Relaxed structures: P4132 Mo3Al2C(110) on I4/mmm TiAl3(001)

2 cells of Mo3Al2C(110) on 9 of TiAl3(001), with [1-1-1] along [100]; the film is strained by +2.4% and −3.5% in the plane and +0.5% along its normal. The learned potential PET-MAD placed the film on the substrate, for up to three pairs of terminations. DFT then relaxed up to 6 Å on each side of the interface, with the rest of the substrate held and the rest of the film rigid, and the same atoms of each slab alone.

The interface (129 Al, 24 C, 72 Mo and 27 Ti atoms), relaxed in r2SCAN+rVV10:
252
Lattice="-11.4469 0 0 -3.8156 -11.4469 0 0 0 40.32" pbc="T T F"
Al -13.357 -11.445 7.109
Al -9.541 -11.445 7.109
Al -5.726 -11.445 7.109
Al -11.447 -9.539 7.109
Al -7.631 -9.539 7.109
Al -3.816 -9.539 7.109
Al -13.357 -7.629 7.109
Al -9.541 -7.629 7.109
Al -5.726 -7.629 7.109
Al -11.447 -5.723 7.109
Al -7.631 -5.723 7.109
Al -3.816 -5.723 7.109
Al -9.541 -3.814 7.109
Al -5.726 -3.814 7.109
Al -1.91 -3.814 7.109
Al -11.447 -1.907 7.109
Al -7.631 -1.907 7.109
Al -3.816 -1.907 7.109
Ti -11.446 -7.633 9.149
Ti -7.63 -7.633 9.149
Ti -3.815 -7.633 9.149
Ti -11.446 -3.817 9.149
Ti -7.63 -3.817 9.149
Ti -3.815 -3.817 9.149
Ti -11.446 -0.001 9.149
Ti -7.63 -0.001 9.149
Ti -3.815 -0.001 9.149
Al -13.355 -9.539 9.207
Al -9.54 -9.539 9.207
Al -5.724 -9.539 9.207
Al -9.54 -5.724 9.207
Al -5.724 -5.724 9.207
Al -1.908 -5.724 9.207
Al -9.54 -1.908 9.207
Al -5.724 -1.908 9.207
Al -1.908 -1.908 9.207
Al -11.447 -9.54 11.294
Al -7.631 -9.54 11.294
Al -3.816 -9.54 11.294
Al -13.355 -7.631 11.294
Al -9.54 -7.631 11.294
Al -5.724 -7.631 11.294
Al -11.447 -5.724 11.294
Al -7.632 -5.724 11.294
Al -3.816 -5.724 11.294
Al -9.54 -3.815 11.294
Al -5.724 -3.815 11.294
Al -1.908 -3.815 11.294
Al -11.447 -1.909 11.294
Al -7.631 -1.909 11.294
Al -3.816 -1.909 11.294
Al -9.54 0 11.294
Al -5.724 0 11.294
Al -1.908 0 11.294
Al -3.805 -11.416 13.38
Ti -9.56 -9.554 13.399
Al -11.453 -7.613 13.419
Al -7.664 -7.602 13.388
Ti -13.333 -5.744 13.432
Ti -9.557 -5.705 13.421
Ti -5.723 -5.721 13.411
Al -11.439 -3.832 13.425
Al -7.654 -3.822 13.443
Al -3.779 -3.845 13.394
Ti -1.883 -1.893 13.405
Al -7.649 -0.023 13.382
Al -3.811 0 13.366
Ti -13.361 -9.518 13.463
Ti -5.724 -9.502 13.471
Al -3.796 -7.616 13.457
Ti -9.541 -1.915 13.456
Ti -5.718 -1.939 13.466
Al -5.759 -0.033 15.346
Al -13.374 -11.437 15.398
Al -5.68 -11.407 15.366
Al -7.804 -9.497 15.418
Al -5.787 -7.535 15.438
Al -5.683 -3.901 15.439
Al -3.628 -1.961 15.427
Al -11.414 -9.506 15.458
Al -9.576 -7.572 15.48
Al -1.857 -3.885 15.497
Al -11.474 -1.939 15.472
Al -3.717 -5.77 15.582
Al -7.733 -5.668 15.554
Al -3.728 -9.429 15.69
Al -13.262 -7.608 15.702
Al -11.431 -5.722 15.652
Al -9.607 -3.825 15.683
Al -7.735 -1.986 15.691
Al -5.96 -9.521 17.106
Al -5.49 -1.913 17.085
Al -5.731 -5.706 17.352
Al -9.569 -10.016 17.602
Al -1.856 -1.47 17.607
Al -12.576 -10.338 17.666
Ti -11.138 -7.911 17.7
Ti -7.935 -7.655 17.664
Ti -3.512 -3.776 17.665
Ti -11.705 -3.56 17.702
Al -10.217 -1.204 17.691
Ti -7.614 -3.991 18.007
Ti -3.848 -7.325 18.234
Al -12.841 -5.958 18.467
Al -10.065 -5.506 18.541
Ti -3.989 -10.338 18.56
Ti -7.429 -1.14 18.596
C -1.86 -3.098 19.039
Ti -3.826 -0.023 18.981
C -9.58 -8.396 19.052
Al -6.09 -8.682 19.444
Al -13.148 -8.559 19.36
Al -9.722 -3.015 19.426
Al -5.359 -2.79 19.425
Mo -10.912 -10.133 19.844
Mo -0.501 -1.366 19.846
Mo -5.819 -5.544 19.908
Mo -8.207 -6.819 20.019
Mo -3.235 -4.673 20.03
Mo -13.359 -11.437 20.057
C -4.052 -6.657 20.388
C -7.798 -4.825 20.404
Mo -3.013 -1.967 20.528
C -3.857 -10.842 20.57
Mo -8.43 -9.5 20.559
Mo -10.822 -7.456 20.568
Mo -12.1 -4.042 20.573
C -7.635 -0.673 20.593
Mo -3.824 -8.706 20.977
Mo -7.567 -2.873 20.955
Mo -13.435 -6.599 21.322
C -3.829 -0.017 21.341
Mo -5.777 -10.715 21.391
Mo -5.694 -0.775 21.386
Mo -9.621 -5.058 21.556
C -11.576 -5.752 21.728
Al -12.675 -9.251 21.762
Al -6.449 -7.898 21.8
Al -4.994 -3.533 21.784
Al -10.216 -2.247 21.777
Al -10.301 -9.637 22.472
Al -8.843 -7.55 22.507
Mo -4.426 -6.186 22.486
Mo -7.016 -5.244 22.538
Al -2.621 -3.92 22.489
Al -1.164 -1.832 22.461
Mo -14.679 -11.028 22.594
Mo -8.239 -0.48 22.607
Mo -7.693 -10.016 23.267
Mo -11.471 -7.165 23.343
Mo -3.765 -1.439 23.273
Mo -11.449 -4.253 23.375
Al -5.033 -9.025 23.543
Al -14.109 -8.192 23.546
Al -6.427 -2.449 23.538
Al -8.791 -3.291 23.556
Al -2.234 -5.765 24.182
Al -9.239 -5.713 24.201
C -5.728 -5.75 24.152
C -9.55 -0.007 24.214
Al -6.012 -0.024 24.17
Al -1.634 -0.002 24.173
Mo -12.022 -9.809 24.631
Mo -4.392 -4.085 24.627
Mo -10.882 -1.659 24.62
Mo -7.082 -7.391 24.666
Mo -9.552 -8.598 24.897
Mo -1.921 -2.875 24.897
Mo -14.675 -10.317 25.408
C -7.644 -9.333 25.381
C -11.454 -7.868 25.383
Mo -4.419 -6.89 25.399
Mo -7.043 -4.593 25.408
C -11.459 -3.61 25.381
C -3.822 -2.144 25.383
Mo -8.235 -1.167 25.399
Mo -11.456 -5.737 25.867
Mo -3.825 -0.014 25.867
Mo -5.731 -9.389 26.239
Mo -13.368 -7.798 26.233
Mo -9.547 -3.665 26.239
Mo -5.737 -2.075 26.233
Al -10.27 -10.798 26.599
C -3.823 -8.602 26.607
Al -8.834 -6.401 26.601
Al -2.638 -5.074 26.599
C -7.638 -2.878 26.607
Al -1.203 -0.677 26.601
Al -12.649 -10.404 27.273
Al -6.451 -6.788 27.272
Al -5.018 -4.681 27.273
Al -10.267 -1.064 27.272
Mo -8.239 -9.1 27.439
Mo -10.862 -8.101 27.444
Mo -12.054 -3.376 27.439
Mo -3.23 -2.378 27.444
Mo -3.819 -10.075 28.177
Mo -3.839 -7.129 28.174
Mo -7.635 -4.351 28.177
Mo -7.655 -1.405 28.174
Al -6.456 -11.046 28.375
Al -12.643 -6.154 28.373
Al -10.272 -5.323 28.375
Al -5.012 -0.43 28.373
C -9.55 -8.602 29.044
C -1.919 -2.879 29.044
Al -13.04 -8.612 29.064
Al -6.06 -8.587 29.059
Al -9.876 -2.864 29.059
Al -5.409 -2.889 29.064
Mo -10.847 -10.262 29.406
Mo -8.256 -6.941 29.41
Mo -3.216 -4.538 29.406
Mo -0.625 -1.217 29.41
Mo -5.735 -5.741 29.693
Mo -9.551 -0.018 29.693
C -3.811 -10.719 30.191
C -3.838 -6.48 30.189
C -7.626 -4.996 30.191
C -7.654 -0.756 30.189
Mo -8.262 -9.762 30.268
Mo -10.839 -7.448 30.277
Mo -12.078 -4.038 30.268
Mo -3.208 -1.725 30.277
Mo -3.825 -8.599 30.673
Mo -7.64 -2.875 30.673
Mo -5.735 -10.641 30.999
Mo -13.364 -6.556 31.001
Mo -9.55 -4.918 30.999
Mo -5.733 -0.833 31.001
C -11.457 -5.74 31.458
C -3.826 -0.017 31.458
Al -12.687 -9.249 31.596
Al -6.417 -7.953 31.589
Al -5.056 -3.526 31.596
Al -10.232 -2.23 31.589
Mo -14.669 -11.132 32.086
Mo -4.433 -6.077 32.084
Mo -7.037 -5.409 32.086
Mo -8.249 -0.353 32.084
Al -10.249 -9.701 32.28
Al -8.851 -7.503 32.279
Al -2.618 -3.977 32.28
Al -1.219 -1.78 32.279
Mo -7.593 -10.029 32.883
Mo -11.495 -7.173 32.885
Mo -11.409 -4.305 32.883
Mo -3.864 -1.449 32.885
Al -4.948 -9.314 33.249
Al -8.763 -3.591 33.249
Al -2.693 -7.866 33.258
Al -6.509 -2.143 33.258

The strained slab of P4132 Mo3Al2C(110) alone (48 Al, 24 C and 72 Mo atoms), relaxed in r2SCAN+rVV10:
144
Lattice="-11.4469 0 0 -3.8156 -11.4469 0 0 0 28" pbc="T T F"
Al -13.029 -8.622 7.026
Al -6.06 -8.561 7.027
Al -5.398 -2.899 7.026
Al -9.875 -2.837 7.027
C -9.543 -8.59 7.092
C -1.912 -2.866 7.092
Mo -10.869 -10.143 7.673
Mo -8.219 -7.037 7.675
Mo -3.237 -4.419 7.673
Mo -0.588 -1.313 7.675
Mo -5.726 -5.734 7.834
Mo -9.541 -0.01 7.834
C -3.864 -10.743 8.126
C -3.77 -6.437 8.12
C -7.679 -5.02 8.126
C -7.585 -0.713 8.12
Mo -8.25 -9.664 8.304
Mo -10.838 -7.517 8.304
Mo -12.065 -3.94 8.304
Mo -3.206 -1.794 8.304
Mo -3.823 -8.589 8.54
Mo -7.638 -2.866 8.54
Mo -5.725 -10.71 9.08
Mo -13.36 -6.471 9.08
Mo -9.541 -4.986 9.08
Mo -5.729 -0.747 9.08
Al -12.679 -9.227 9.442
Al -6.409 -7.954 9.444
C -11.45 -5.729 9.354
Al -5.048 -3.503 9.442
Al -10.224 -2.231 9.444
C -3.819 -0.006 9.354
Mo -14.667 -11.016 10.221
Al -10.29 -9.639 10.166
Al -8.798 -7.541 10.168
Mo -4.417 -6.162 10.219
Mo -7.036 -5.292 10.221
Al -2.659 -3.916 10.166
Al -1.166 -1.818 10.168
Mo -8.232 -0.439 10.219
Mo -7.668 -9.988 11.014
Mo -11.42 -7.194 11.015
Mo -11.483 -4.264 11.014
Mo -3.788 -1.47 11.015
Al -4.988 -9.022 11.203
Al -14.098 -8.158 11.202
Al -8.803 -3.299 11.203
Al -6.467 -2.435 11.202
C -5.727 -5.734 11.847
C -9.543 -0.01 11.847
Al -5.429 -11.437 11.869
Al -9.245 -5.713 11.869
Al -2.211 -5.743 11.867
Al -6.026 -0.02 11.867
Mo -12.044 -9.801 12.274
Mo -7.049 -7.382 12.28
Mo -4.413 -4.078 12.274
Mo -10.865 -1.658 12.28
Mo -9.546 -8.591 12.586
Mo -1.915 -2.868 12.586
Mo -14.669 -10.309 13.098
C -7.638 -9.326 13.07
C -11.448 -7.861 13.072
Mo -4.413 -6.883 13.088
Mo -7.038 -4.586 13.098
C -11.454 -3.603 13.07
C -3.817 -2.137 13.072
Mo -8.229 -1.159 13.088
Mo -11.451 -5.73 13.556
Mo -3.819 -0.007 13.556
Mo -5.725 -9.381 13.928
Mo -13.362 -7.791 13.922
Mo -9.541 -3.658 13.928
Mo -5.731 -2.067 13.922
Al -10.264 -10.791 14.288
C -3.817 -8.595 14.296
Al -8.828 -6.394 14.29
Al -2.632 -5.067 14.288
C -7.632 -2.871 14.296
Al -1.197 -0.67 14.29
Al -12.643 -10.397 14.962
Al -6.445 -6.78 14.961
Al -5.012 -4.674 14.962
Al -10.261 -1.057 14.961
Mo -8.233 -9.092 15.129
Mo -10.856 -8.094 15.133
Mo -12.049 -3.369 15.129
Mo -3.224 -2.37 15.133
Mo -3.813 -10.067 15.867
Mo -3.834 -7.122 15.863
Mo -7.629 -4.344 15.867
Mo -7.649 -1.398 15.863
Al -6.45 -11.039 16.064
Al -12.637 -6.147 16.062
Al -10.266 -5.316 16.064
Al -5.006 -0.423 16.062
C -9.544 -8.595 16.733
Al -6.054 -8.58 16.748
Al -9.87 -2.856 16.748
C -1.913 -2.872 16.733
Al -13.034 -8.605 16.753
Al -5.403 -2.881 16.753
Mo -10.841 -10.255 17.095
Mo -8.251 -6.934 17.099
Mo -3.21 -4.531 17.095
Mo -0.619 -1.21 17.099
Mo -5.729 -5.734 17.382
Mo -9.545 -0.011 17.382
C -3.805 -10.712 17.88
C -3.832 -6.473 17.878
C -7.621 -4.989 17.88
C -7.648 -0.749 17.878
Mo -8.256 -9.755 17.957
Mo -10.833 -7.441 17.966
Mo -12.072 -4.031 17.957
Mo -3.202 -1.718 17.966
Mo -3.819 -8.591 18.362
Mo -7.635 -2.868 18.362
Mo -5.729 -10.634 18.688
Mo -13.358 -6.549 18.69
Mo -9.544 -4.91 18.688
Mo -5.727 -0.826 18.69
C -11.451 -5.733 19.147
C -3.82 -0.01 19.147
Al -12.681 -9.242 19.285
Al -6.411 -7.946 19.278
Al -5.05 -3.519 19.285
Al -10.226 -2.223 19.278
Mo -14.663 -11.125 19.775
Mo -4.427 -6.069 19.773
Mo -7.032 -5.402 19.775
Mo -8.243 -0.346 19.773
Al -10.244 -9.694 19.969
Al -8.845 -7.496 19.968
Al -2.612 -3.97 19.969
Al -1.214 -1.772 19.968
Mo -7.587 -10.021 20.572
Mo -11.49 -7.166 20.575
Mo -11.403 -4.298 20.572
Mo -3.858 -1.442 20.575
Al -4.942 -9.307 20.938
Al -2.688 -7.859 20.947
Al -8.758 -3.583 20.938
Al -6.503 -2.136 20.947

The interface (129 Al, 24 C, 72 Mo and 27 Ti atoms), relaxed in r2SCAN+rVV10:
252
Lattice="-11.4469 0 0 -3.8156 -11.4469 0 0 0 40.32" pbc="T T F"
Al -13.357 -11.445 7.142
Al -9.541 -11.445 7.142
Al -5.726 -11.445 7.142
Al -11.447 -9.539 7.142
Al -7.631 -9.539 7.142
Al -3.816 -9.539 7.142
Al -13.357 -7.629 7.142
Al -9.541 -7.629 7.142
Al -5.726 -7.629 7.142
Al -11.447 -5.723 7.142
Al -7.631 -5.723 7.142
Al -3.816 -5.723 7.142
Al -9.541 -3.814 7.142
Al -5.726 -3.814 7.142
Al -1.91 -3.814 7.142
Al -11.447 -1.907 7.142
Al -7.631 -1.907 7.142
Al -3.816 -1.907 7.142
Al -13.355 -9.539 9.24
Al -9.54 -9.539 9.24
Al -5.724 -9.539 9.24
Ti -11.446 -7.633 9.181
Ti -7.63 -7.633 9.181
Ti -3.815 -7.633 9.181
Al -9.54 -5.724 9.24
Al -5.724 -5.724 9.24
Al -1.908 -5.724 9.24
Ti -11.446 -3.817 9.181
Ti -7.63 -3.817 9.181
Ti -3.815 -3.817 9.181
Al -9.54 -1.908 9.24
Al -5.724 -1.908 9.24
Al -1.908 -1.908 9.24
Ti -11.446 -0.001 9.181
Ti -7.63 -0.001 9.181
Ti -3.815 -0.001 9.181
Al -11.447 -9.54 11.327
Al -7.631 -9.54 11.327
Al -3.816 -9.54 11.327
Al -13.355 -7.631 11.327
Al -9.54 -7.631 11.327
Al -5.724 -7.631 11.327
Al -11.447 -5.724 11.327
Al -7.632 -5.724 11.327
Al -3.816 -5.724 11.327
Al -9.54 -3.815 11.327
Al -5.724 -3.815 11.327
Al -1.908 -3.815 11.327
Al -11.447 -1.909 11.327
Al -7.631 -1.909 11.327
Al -3.816 -1.909 11.327
Al -9.54 0 11.327
Al -5.724 0 11.327
Al -1.908 0 11.327
Ti -13.355 -9.542 13.419
Al -11.446 -7.627 13.439
Ti -1.907 -5.711 13.44
Al -11.444 -3.817 13.44
Ti -9.539 -1.922 13.444
Al -11.448 -0.01 13.448
Ti -9.533 -9.541 13.454
Ti -5.727 -9.545 13.454
Al -7.617 -7.622 13.464
Al -3.818 -7.619 13.45
Ti -9.525 -5.736 13.462
Ti -5.721 -5.698 13.49
Al -7.638 -3.824 13.486
Al -3.81 -3.807 13.485
Ti -5.729 -1.934 13.496
Ti -1.919 -1.901 13.466
Al -7.629 -0.016 13.454
Al -3.827 -0.017 13.469
Al -11.491 -9.542 15.527
Al -7.625 -9.544 15.541
Al -3.773 -9.536 15.532
Al -13.323 -7.618 15.519
Al -11.432 -5.741 15.54
Al -9.57 -0.019 15.534
Al -9.535 -7.614 15.567
Al -5.684 -7.577 15.569
Al -3.766 -5.679 15.596
Al -9.544 -3.853 15.573
Al -1.896 -3.775 15.567
Al -11.45 -1.895 15.56
Al -7.691 -1.95 15.618
Al -5.762 -0.068 15.579
Al -1.909 -0.032 15.579
Al -7.623 -5.735 15.673
Al -5.728 -3.817 15.669
Al -3.82 -1.912 15.688
Al -9.573 -9.561 17.391
Al -5.685 -9.521 17.406
Al -13.354 -9.537 17.593
Ti -3.611 -7.608 17.565
Al -13.204 -5.709 17.627
Ti -11.438 -3.829 17.567
Ti -7.834 -0.007 17.588
Al -5.58 -5.722 17.707
Al -9.714 -1.904 17.721
Al -5.871 -1.945 17.741
Ti -7.761 -11.416 17.838
Ti -7.494 -7.688 17.85
Al -9.587 -5.92 17.785
Al -1.843 -1.727 17.834
Ti -3.792 -11.26 17.881
Ti -11.477 -7.794 17.854
Ti -7.675 -3.997 18.037
Ti -3.76 -3.686 18.055
Al -10.066 -11.383 19.594
Al -5.138 -7.847 19.587
Al -3.224 -5.849 19.634
Al -8.138 -1.882 19.64
Mo -9.982 -4.119 19.66
Mo -1.416 -3.599 19.671
Mo -6.419 -10.264 19.799
Mo -8.798 -8.959 19.795
Mo -13.27 -11.047 19.893
Mo -13.394 -8.15 19.915
Al -8.241 -6.297 20.238
Al -3.187 -1.453 20.233
Al -10.808 -6.933 20.383
Mo -5.744 -5.329 20.409
Mo -5.655 -2.454 20.434
Al -0.598 -0.835 20.364
Al -4.016 -9.728 21
Al -11.198 -9.495 20.999
C -11.428 -3.891 21.1
Al -7.851 -3.881 21.145
Al -3.546 -3.879 21.154
C -7.609 -9.603 21.443
Mo -12.807 -5.59 21.715
Mo -10.054 -2.172 21.699
Mo -8.884 -11.229 21.819
Mo -6.334 -7.975 21.813
Mo -3.721 -7.049 21.895
Mo -7.685 -0.7 21.902
C -13.143 -7.598 22.196
C -9.709 -0.169 22.196
Mo -6.206 -10.955 22.331
Mo -9.013 -8.252 22.331
C -5.517 -5.978 22.346
Mo -10.148 -5.017 22.388
Mo -1.25 -2.755 22.403
C -5.892 -1.783 22.354
Mo -13.332 -9.607 22.746
Mo -5.703 -3.882 22.92
Mo -7.563 -5.859 23.096
Mo -3.84 -1.9 23.099
Mo -11.401 -7.419 23.365
Mo -11.451 -0.345 23.365
Al -10.713 -10.132 23.514
Al -4.507 -9.076 23.511
C -9.43 -6.655 23.63
Al -3.103 -4.582 23.576
Al -8.301 -3.179 23.57
C -1.971 -1.114 23.629
Al -8.331 -10.649 24.301
Al -6.888 -8.557 24.301
Al -12.162 -4.915 24.293
Al -10.686 -2.846 24.294
Mo -2.485 -7.179 24.361
Mo -5.112 -6.417 24.367
Mo -6.293 -1.343 24.367
Mo -8.919 -0.581 24.369
Mo -5.706 -10.988 25.187
Mo -9.521 -8.229 25.19
Mo -9.521 -5.264 25.187
Mo -1.89 -2.506 25.19
Al -14.525 -10.005 25.388
Al -12.143 -9.205 25.387
Al -6.893 -4.281 25.388
Al -4.511 -3.482 25.387
Al -11.723 -6.749 26.029
Al -7.316 -6.733 26.033
C -3.795 -6.749 26.037
Al -11.132 -1.009 26.033
C -7.611 -1.026 26.037
Al -4.091 -1.026 26.029
Mo -10.117 -10.809 26.417
Mo -5.11 -8.402 26.422
Mo -2.485 -5.085 26.417
Mo -8.926 -2.679 26.422
Mo -7.612 -9.604 26.757
Mo -11.428 -3.88 26.757
C -5.704 -10.338 27.24
C -9.514 -8.873 27.243
C -9.52 -4.615 27.24
C -1.883 -3.15 27.243
Mo -12.735 -11.322 27.268
Mo -13.926 -7.895 27.259
Mo -5.104 -5.598 27.268
Mo -6.295 -2.172 27.259
Mo -9.516 -6.743 27.726
Mo -1.885 -1.019 27.726
Mo -3.791 -10.394 28.099
Mo -11.428 -8.803 28.093
Mo -7.607 -4.67 28.099
Mo -3.797 -3.08 28.093
Al -6.875 -7.41 28.439
Al -12.162 -6.073 28.437
Al -10.691 -1.687 28.439
Al -4.531 -0.35 28.437
C -13.33 -9.607 28.468
C -5.699 -3.884 28.468
Al -10.707 -11.431 29.138
Al -4.511 -7.775 29.136
Al -3.076 -5.708 29.138
Al -8.326 -2.051 29.136
Mo -6.338 -10.119 29.289
Mo -8.881 -9.091 29.297
Mo -10.154 -4.395 29.289
Mo -1.25 -3.368 29.297
Mo -13.333 -8.131 30.048
Mo -5.702 -2.407 30.048
Mo -13.334 -11.081 30.053
Mo -5.702 -5.357 30.053
Al -10.704 -7.152 30.162
Al -8.331 -6.335 30.161
Al -3.072 -1.429 30.162
Al -0.699 -0.611 30.161
Al -11.12 -9.62 30.848
Al -4.101 -9.59 30.845
Al -7.917 -3.867 30.845
Al -3.489 -3.897 30.848
C -7.611 -9.609 31.003
C -11.427 -3.885 31.003
Mo -8.89 -11.269 31.223
Mo -6.337 -7.946 31.219
Mo -12.705 -5.546 31.223
Mo -10.153 -2.222 31.219
Mo -3.799 -6.75 31.733
Mo -7.615 -1.026 31.733
Mo -6.244 -10.869 32.021
Mo -8.981 -8.344 32.022
Mo -10.06 -5.146 32.021
Mo -1.349 -2.62 32.022
C -13.335 -7.402 32.171
C -5.704 -6.092 32.174
C -5.704 -1.679 32.171
C -9.52 -0.368 32.174
Mo -13.336 -9.603 32.411
Mo -5.705 -3.88 32.411
Mo -11.376 -7.577 32.674
Mo -7.666 -5.918 32.671
Mo -3.745 -1.853 32.674
Mo -11.481 -0.195 32.671
Al -10.6 -10.177 33.262
Al -4.632 -9.037 33.256
C -9.525 -6.743 33.256
Al -2.968 -4.453 33.262
Al -8.448 -3.314 33.256
C -1.894 -1.02 33.256

The strained slab of P4132 Mo3Al2C(110) alone (48 Al, 24 C and 72 Mo atoms), relaxed in r2SCAN+rVV10:
144
Lattice="-11.4469 0 0 -3.8156 -11.4469 0 0 0 26.88" pbc="T T F"
Al -4.948 -7.652 6.466
Al -2.616 -5.861 6.462
Al -8.764 -1.929 6.466
Al -6.432 -0.137 6.462
Mo -6.43 -10.045 6.828
Mo -8.776 -9.191 6.827
Mo -10.245 -4.321 6.828
Mo -12.592 -3.468 6.827
Al -10.78 -7.085 7.453
Al -8.246 -6.43 7.454
Al -3.148 -1.361 7.453
Al -0.615 -0.707 7.454
Mo -13.425 -10.994 7.589
Mo -13.232 -8.244 7.587
Mo -5.794 -5.27 7.589
Mo -5.601 -2.52 7.587
Al -11.084 -9.681 8.088
Al -4.124 -9.557 8.091
Al -3.453 -3.957 8.088
Al -7.94 -3.834 8.091
C -7.603 -9.619 8.43
C -11.419 -3.896 8.43
Mo -8.962 -11.254 8.87
Mo -6.246 -7.984 8.871
Mo -3.789 -6.754 8.902
Mo -12.777 -5.53 8.87
Mo -10.062 -2.261 8.871
Mo -7.604 -1.031 8.902
Mo -6.234 -10.898 9.407
Mo -8.973 -8.342 9.408
Mo -10.05 -5.175 9.407
Mo -1.342 -2.619 9.408
C -13.361 -7.52 9.462
C -5.664 -5.997 9.464
C -5.73 -1.796 9.462
C -9.48 -0.274 9.464
Mo -13.327 -9.62 9.999
Mo -5.696 -3.897 9.999
Mo -11.417 -7.591 10.261
Mo -7.607 -5.922 10.259
Mo -3.786 -1.867 10.26
Mo -11.422 -0.199 10.259
Al -10.703 -10.235 10.648
Al -4.506 -9.001 10.649
Al -3.072 -4.512 10.648
Al -8.322 -3.278 10.649
C -9.51 -6.76 10.759
C -1.879 -1.036 10.759
Al -8.317 -10.673 11.376
Al -6.892 -8.56 11.379
Al -12.132 -4.95 11.376
Al -10.708 -2.837 11.379
Mo -2.486 -7.144 11.474
Mo -5.089 -6.366 11.478
Mo -6.302 -1.421 11.474
Mo -8.905 -0.642 11.478
Mo -5.699 -11.001 12.286
Mo -9.515 -8.242 12.29
Mo -9.515 -5.278 12.286
Mo -1.884 -2.519 12.29
Al -14.518 -10.018 12.487
Al -12.136 -9.219 12.487
Al -6.887 -4.294 12.487
Al -4.505 -3.495 12.487
Al -11.716 -6.762 13.128
C -3.789 -6.762 13.136
Al -7.31 -6.746 13.133
Al -11.126 -1.022 13.133
C -7.604 -1.039 13.136
Al -4.085 -1.039 13.128
Mo -10.11 -10.822 13.517
Mo -5.104 -8.415 13.521
Mo -2.479 -5.098 13.517
Mo -8.919 -2.692 13.521
Mo -7.606 -9.617 13.857
Mo -11.421 -3.893 13.857
C -5.698 -10.351 14.34
C -9.507 -8.886 14.343
C -9.513 -4.628 14.34
C -1.876 -3.163 14.343
Mo -12.728 -11.335 14.368
Mo -13.92 -7.908 14.359
Mo -5.097 -5.612 14.368
Mo -6.288 -2.185 14.359
Mo -9.51 -6.756 14.826
Mo -1.879 -1.032 14.826
Mo -3.785 -10.407 15.198
Mo -11.422 -8.816 15.193
Mo -7.6 -4.684 15.198
Mo -3.791 -3.093 15.193
Al -6.869 -7.423 15.538
Al -12.155 -6.086 15.536
Al -10.684 -1.7 15.538
Al -4.524 -0.363 15.536
C -13.323 -9.621 15.568
C -5.692 -3.897 15.568
Al -10.701 -11.444 16.237
Al -4.504 -7.788 16.236
Al -3.07 -5.721 16.237
Al -8.32 -2.064 16.236
Mo -6.332 -10.132 16.389
Mo -8.875 -9.104 16.397
Mo -10.148 -4.408 16.389
Mo -1.243 -3.381 16.397
Mo -13.327 -8.144 17.148
Mo -5.696 -2.42 17.148
Mo -13.327 -11.094 17.153
Mo -5.696 -5.371 17.153
Al -10.697 -7.165 17.262
Al -8.324 -6.348 17.261
Al -3.066 -1.442 17.262
Al -0.693 -0.624 17.261
Al -11.114 -9.633 17.948
Al -4.095 -9.603 17.945
Al -7.911 -3.88 17.945
Al -3.483 -3.91 17.948
C -7.605 -9.622 18.103
C -11.421 -3.898 18.103
Mo -8.883 -11.282 18.323
Mo -6.331 -7.959 18.319
Mo -12.699 -5.559 18.323
Mo -10.146 -2.235 18.319
Mo -3.792 -6.763 18.832
Mo -7.608 -1.039 18.832
Mo -6.238 -10.882 19.12
Mo -8.974 -8.357 19.121
Mo -10.054 -5.159 19.12
Mo -1.343 -2.633 19.121
C -13.329 -7.415 19.27
C -5.697 -6.105 19.274
C -5.697 -1.692 19.27
C -9.513 -0.382 19.274
Mo -13.33 -9.616 19.511
Mo -5.699 -3.893 19.511
Mo -11.369 -7.59 19.773
Mo -7.659 -5.931 19.77
Mo -3.738 -1.866 19.773
Mo -11.475 -0.208 19.77
Al -10.593 -10.19 20.362
Al -4.626 -9.05 20.356
C -9.519 -6.756 20.355
Al -2.962 -4.466 20.362
Al -8.441 -3.327 20.356
C -1.888 -1.033 20.355
